Relaxed structures: R-3m Ba2NF(10-14) on Fm-3m BaS(100)

5 cells of Ba2NF(10-14) on 8 of BaS(100), with [3-2-1-1] along [011]; the film is strained by +1.6% and +0.8% in the plane and −0.5% along its normal. The learned potential PET-MAD placed the film on the substrate, for up to three pairs of terminations. DFT then relaxed up to 6 Å on each side of the interface, with the rest of the substrate held and the rest of the film rigid, and the same atoms of each slab alone.

The interface (128 Ba, 40 F, 40 N and 48 S atoms), relaxed in r2SCAN+rVV10:
256
Lattice="9.034 0 0 0 18.068 0 0 0 51.84" pbc="T T F"
S 0.002 0.002 6.532
S 4.519 0.002 6.532
Ba 2.262 2.259 6.526
Ba 6.779 2.259 6.526
S 0.002 4.519 6.532
S 4.519 4.519 6.532
Ba 2.262 6.776 6.526
Ba 6.779 6.776 6.526
S 0.002 9.036 6.532
S 4.519 9.036 6.532
Ba 2.262 11.293 6.526
Ba 6.779 11.293 6.526
S 0.002 13.553 6.532
S 4.519 13.553 6.532
Ba 2.262 15.81 6.526
Ba 6.779 15.81 6.526
Ba 0.004 0.004 9.666
Ba 4.521 0.004 9.666
S 2.26 2.264 9.658
S 6.777 2.264 9.658
Ba 0.004 4.521 9.666
Ba 4.521 4.521 9.666
S 2.26 6.781 9.658
S 6.777 6.781 9.658
Ba 0.004 9.038 9.666
Ba 4.521 9.038 9.666
S 2.26 11.298 9.658
S 6.777 11.298 9.658
Ba 0.004 13.555 9.666
Ba 4.521 13.555 9.666
S 2.26 15.815 9.658
S 6.777 15.815 9.658
S 0 0 12.874
S 4.517 0 12.874
Ba 2.259 2.259 12.874
Ba 6.775 2.259 12.874
S 0 4.517 12.874
S 4.517 4.517 12.874
Ba 2.259 6.776 12.874
Ba 6.775 6.776 12.874
S 0 9.034 12.874
S 4.517 9.034 12.874
Ba 2.259 11.293 12.874
Ba 6.775 11.293 12.874
S 0 13.551 12.874
S 4.517 13.551 12.874
Ba 2.259 15.81 12.874
Ba 6.775 15.81 12.874
Ba 0 0 16.069
Ba 4.517 0 16.069
S 2.259 2.259 16.069
S 6.775 2.259 16.069
Ba 0 4.517 16.069
Ba 4.517 4.517 16.069
S 2.259 6.776 16.069
S 6.775 6.776 16.069
Ba 0 9.034 16.069
Ba 4.517 9.034 16.069
S 2.259 11.293 16.069
S 6.775 11.293 16.069
Ba 0 13.551 16.069
Ba 4.517 13.551 16.069
S 2.259 15.81 16.069
S 6.775 15.81 16.069
Ba 2.245 6.764 19.248
Ba 6.787 6.762 19.19
S 4.517 9.05 19.229
Ba 6.75 15.813 19.226
S 4.52 0.016 19.289
Ba 2.262 2.24 19.34
Ba 6.777 2.241 19.287
S 0.001 4.512 19.262
S 4.507 4.513 19.281
S 0 9.027 19.273
Ba 2.241 11.321 19.308
Ba 6.78 11.319 19.289
S 4.513 13.541 19.304
S 9.021 13.545 19.284
Ba 2.285 15.806 19.306
S 0.014 18.058 19.277
Ba 4.599 9.098 22.248
S 6.718 6.82 22.286
S 6.804 15.793 22.309
Ba 4.494 4.627 22.423
S 2.322 6.798 22.44
Ba 0.049 17.917 22.422
S 6.843 2.292 22.485
Ba 8.907 4.541 22.464
Ba 0.044 8.895 22.454
Ba 8.905 13.488 22.46
S 2.199 15.746 22.494
Ba 4.695 0.081 22.645
S 2.17 11.224 22.556
S 6.733 11.271 22.573
Ba 4.466 13.702 22.623
S 2.205 2.271 22.661
F 4.458 5.392 25.134
F 8.214 13.4 25.232
F 0.24 17.359 25.208
Ba 8.987 2.016 25.322
N 5.297 0.107 25.418
Ba 2.973 8.936 25.435
Ba 6.756 15.93 25.429
Ba 5.035 2.754 25.535
N 8.423 4.425 25.504
Ba 6.991 6.677 25.492
Ba 1.941 13.513 25.538
Ba 1.633 5.518 25.552
F 5.864 9.253 25.589
Ba 8.584 10.414 25.645
N 4.474 14.501 25.556
Ba 3.114 17.01 25.622
N 0.458 8.091 25.663
Ba 5.323 12.066 25.791
F 2.367 2.924 25.978
N 2.969 11.271 26.119
F 8.807 1.423 28.049
Ba 5.841 0.372 28.127
N 5.221 3.021 28.217
Ba 7.763 4.15 28.208
F 3.218 8.369 28.187
F 1.523 5.184 28.329
Ba 4.364 5.692 28.332
Ba 0.359 7.789 28.259
N 8.519 10.49 28.252
N 1.558 13.998 28.306
Ba 4.112 14.819 28.32
F 6.931 15.816 28.273
Ba 0.723 16.588 28.349
Ba 2.56 2.052 28.403
N 6.828 6.722 28.389
Ba 6.013 9.334 28.366
Ba 2.201 11.273 28.448
Ba 7.966 13.079 28.354
N 3.234 17.49 28.398
F 5.234 12.243 28.461
F 6.028 0.349 31.112
Ba 8.868 1.107 31.138
N 2.414 2.163 31.121
Ba 5.005 3.214 31.083
F 7.835 3.963 31.112
Ba 1.641 4.721 31.138
N 4.22 5.777 31.121
Ba 6.812 6.827 31.083
F 0.608 7.576 31.112
Ba 3.448 8.335 31.138
N 6.027 9.39 31.121
Ba 8.619 10.441 31.083
F 2.414 11.19 31.112
Ba 5.255 11.948 31.138
N 7.834 13.004 31.121
Ba 1.392 14.055 31.083
F 4.221 14.804 31.112
Ba 7.061 15.562 31.138
N 0.607 16.618 31.121
Ba 3.199 17.668 31.083
Ba 6.186 0.19 33.946
N 8.765 1.246 33.929
Ba 2.323 2.296 33.89
F 5.152 3.046 33.92
Ba 7.993 3.804 33.946
N 1.538 4.859 33.929
Ba 4.13 5.91 33.89
F 6.959 6.659 33.92
Ba 0.765 7.417 33.946
N 3.345 8.473 33.929
Ba 5.937 9.524 33.89
F 8.766 10.273 33.92
Ba 2.572 11.031 33.946
N 5.152 12.087 33.929
Ba 7.743 13.137 33.89
F 1.539 13.886 33.92
Ba 4.379 14.644 33.946
N 6.958 15.7 33.929
Ba 0.516 16.751 33.89
F 3.345 17.5 33.92
N 6.083 0.329 36.736
Ba 8.675 1.379 36.698
F 2.47 2.128 36.727
N 7.889 3.942 36.736
Ba 1.447 4.993 36.698
F 4.277 5.742 36.727
N 0.662 7.556 36.736
Ba 3.254 8.606 36.698
F 6.083 9.355 36.727
N 2.469 11.169 36.736
Ba 5.061 12.22 36.698
F 7.89 12.969 36.727
N 4.276 14.783 36.736
Ba 6.868 15.834 36.698
F 0.663 16.583 36.727
Ba 5.31 2.886 36.754
Ba 7.117 6.5 36.754
Ba 8.924 10.114 36.754
Ba 1.697 13.727 36.754
Ba 3.503 17.341 36.754
Ba 5.992 0.462 39.506
F 8.821 1.211 39.535
N 5.207 3.025 39.544
Ba 7.799 4.075 39.506
F 1.594 4.825 39.535
N 7.014 6.639 39.544
Ba 0.572 7.689 39.506
F 3.401 8.438 39.535
N 8.821 10.252 39.544
Ba 2.378 11.303 39.506
F 5.208 12.052 39.535
N 1.593 13.866 39.544
Ba 4.185 14.916 39.506
F 7.014 15.665 39.535
N 3.4 17.479 39.544
Ba 2.628 1.969 39.561
Ba 4.434 5.583 39.561
Ba 6.241 9.196 39.561
Ba 8.048 12.81 39.561
Ba 0.821 16.424 39.561
Ba 5.138 3.029 42.327
Ba 6.945 6.642 42.327
Ba 8.752 10.256 42.327
Ba 1.524 13.87 42.327
Ba 3.331 17.483 42.327
Ba 9.016 1.073 42.392
N 2.596 2.038 42.431
Ba 1.788 4.687 42.392
N 4.403 5.652 42.431
Ba 3.595 8.3 42.392
N 6.21 9.266 42.431
Ba 5.402 11.914 42.392
N 8.016 12.879 42.431
Ba 7.209 15.528 42.392
N 0.789 16.493 42.431
F 6.159 0.236 42.472
F 7.966 3.85 42.472
F 0.739 7.463 42.472
F 2.546 11.077 42.472
F 4.353 14.691 42.472
N 8.818 1.137 44.932
N 1.591 4.75 44.932
N 3.398 8.364 44.932
N 5.205 11.977 44.932
N 7.011 15.591 44.932
Ba 2.471 2.138 45.072
F 5.349 2.915 45.104
Ba 4.278 5.752 45.072
F 7.156 6.528 45.104
Ba 6.085 9.365 45.072
F 8.963 10.142 45.104
Ba 7.892 12.979 45.072
F 1.736 13.755 45.104
Ba 0.665 16.592 45.072
F 3.542 17.369 45.104
Ba 6.388 0.051 45.248
Ba 8.195 3.665 45.248
Ba 0.968 7.279 45.248
Ba 2.775 10.892 45.248
Ba 4.581 14.506 45.248

The strained slab of R-3m Ba2NF(10-14) alone (80 Ba, 40 F and 40 N atoms), relaxed in r2SCAN+rVV10:
160
Lattice="9.034 0 0 0 18.068 0 0 0 33.6" pbc="T T F"
Ba 8.558 1.379 6.931
Ba 1.333 4.992 6.932
Ba 3.141 8.605 6.932
Ba 4.945 12.22 6.931
Ba 6.754 15.832 6.933
F 2.424 2.214 7.07
Ba 5.292 3.029 7.074
F 4.232 5.826 7.07
Ba 7.101 6.642 7.073
F 6.039 9.438 7.07
Ba 8.909 10.256 7.074
F 7.848 13.059 7.07
Ba 1.68 13.871 7.074
F 0.619 16.671 7.07
Ba 3.489 17.481 7.074
N 6.157 0.336 7.253
N 7.962 3.951 7.253
N 0.737 7.563 7.253
N 2.544 11.177 7.252
N 4.349 14.792 7.253
F 8.785 1.272 9.661
N 5.122 3.111 9.714
F 1.558 4.885 9.662
N 6.93 6.725 9.715
F 3.366 8.5 9.662
N 8.738 10.339 9.713
F 5.172 12.113 9.661
N 1.51 13.952 9.713
F 6.979 15.726 9.662
N 3.317 17.565 9.715
Ba 5.957 0.439 9.784
Ba 2.573 2.12 9.8
Ba 7.763 4.052 9.784
Ba 4.38 5.734 9.801
Ba 0.536 7.666 9.784
Ba 6.187 9.348 9.8
Ba 2.343 11.279 9.784
Ba 7.994 12.961 9.8
Ba 4.15 14.893 9.784
Ba 0.767 16.576 9.801
F 6.091 0.323 12.593
Ba 8.932 1.081 12.619
N 2.477 2.137 12.602
Ba 5.069 3.187 12.564
F 7.898 3.937 12.593
Ba 1.704 4.695 12.619
N 4.284 5.75 12.602
Ba 6.876 6.801 12.564
F 0.671 7.55 12.593
Ba 3.511 8.308 12.619
N 6.091 9.364 12.602
Ba 8.682 10.415 12.564
F 2.478 11.164 12.593
Ba 5.318 11.922 12.619
N 7.897 12.978 12.602
Ba 1.455 14.028 12.564
F 4.285 14.777 12.593
Ba 7.125 15.535 12.619
N 0.67 16.591 12.602
Ba 3.262 17.642 12.564
Ba 6.249 0.164 15.427
N 8.829 1.22 15.409
Ba 2.386 2.27 15.371
F 5.216 3.019 15.401
Ba 8.056 3.777 15.427
N 1.601 4.833 15.409
Ba 4.193 5.884 15.371
F 7.022 6.633 15.401
Ba 0.829 7.391 15.427
N 3.408 8.447 15.409
Ba 6 9.497 15.371
F 8.829 10.246 15.401
Ba 2.636 11.005 15.427
N 5.215 12.06 15.409
Ba 7.807 13.111 15.371
F 1.602 13.86 15.401
Ba 4.442 14.618 15.427
N 7.022 15.674 15.409
Ba 0.58 16.724 15.371
F 3.409 17.474 15.401
N 6.146 0.302 18.217
Ba 8.738 1.353 18.179
F 2.533 2.102 18.208
Ba 5.374 2.86 18.235
N 7.953 3.916 18.217
Ba 1.511 4.967 18.179
F 4.34 5.716 18.208
Ba 7.18 6.474 18.235
N 0.726 7.53 18.217
Ba 3.318 8.58 18.179
F 6.147 9.329 18.208
Ba 8.987 10.087 18.235
N 2.532 11.143 18.217
Ba 5.124 12.194 18.179
F 7.954 12.943 18.208
Ba 1.76 13.701 18.235
N 4.339 14.757 18.217
Ba 6.931 15.807 18.179
F 0.726 16.556 18.208
Ba 3.567 17.314 18.235
Ba 6.056 0.436 20.987
F 8.885 1.185 21.016
Ba 2.691 1.943 21.042
N 5.27 2.999 21.025
Ba 7.862 4.049 20.987
F 1.657 4.798 21.016
Ba 4.498 5.556 21.042
N 7.077 6.612 21.025
Ba 0.635 7.663 20.987
F 3.464 8.412 21.016
Ba 6.305 9.17 21.042
N 8.884 10.226 21.025
Ba 2.442 11.276 20.987
F 5.271 12.025 21.016
Ba 8.111 12.784 21.042
N 1.657 13.84 21.025
Ba 4.249 14.89 20.987
F 7.078 15.639 21.016
Ba 0.884 16.397 21.042
N 3.464 17.453 21.025
Ba 5.201 3.002 23.808
Ba 7.008 6.616 23.808
Ba 8.815 10.23 23.808
Ba 1.588 13.843 23.808
Ba 3.394 17.457 23.808
Ba 0.045 1.047 23.873
N 2.659 2.012 23.912
Ba 1.852 4.661 23.873
N 4.466 5.626 23.912
Ba 3.659 8.274 23.873
N 6.273 9.239 23.912
Ba 5.465 11.888 23.873
N 8.08 12.853 23.912
Ba 7.272 15.501 23.873
N 0.853 16.467 23.912
F 6.223 0.21 23.953
F 8.03 3.824 23.953
F 0.802 7.437 23.953
F 2.609 11.051 23.953
F 4.416 14.664 23.953
N 8.882 1.11 26.413
N 1.654 4.724 26.413
N 3.461 8.337 26.413
N 5.268 11.951 26.413
N 7.075 15.565 26.413
Ba 2.535 2.112 26.553
F 5.413 2.888 26.585
Ba 4.342 5.725 26.553
F 7.22 6.502 26.585
Ba 6.149 9.339 26.553
F 9.026 10.115 26.585
Ba 7.955 12.952 26.553
F 1.799 13.729 26.585
Ba 0.728 16.566 26.553
F 3.606 17.343 26.585
Ba 6.452 0.025 26.729
Ba 8.258 3.639 26.729
Ba 1.031 7.252 26.729
Ba 2.838 10.866 26.729
Ba 4.645 14.48 26.729
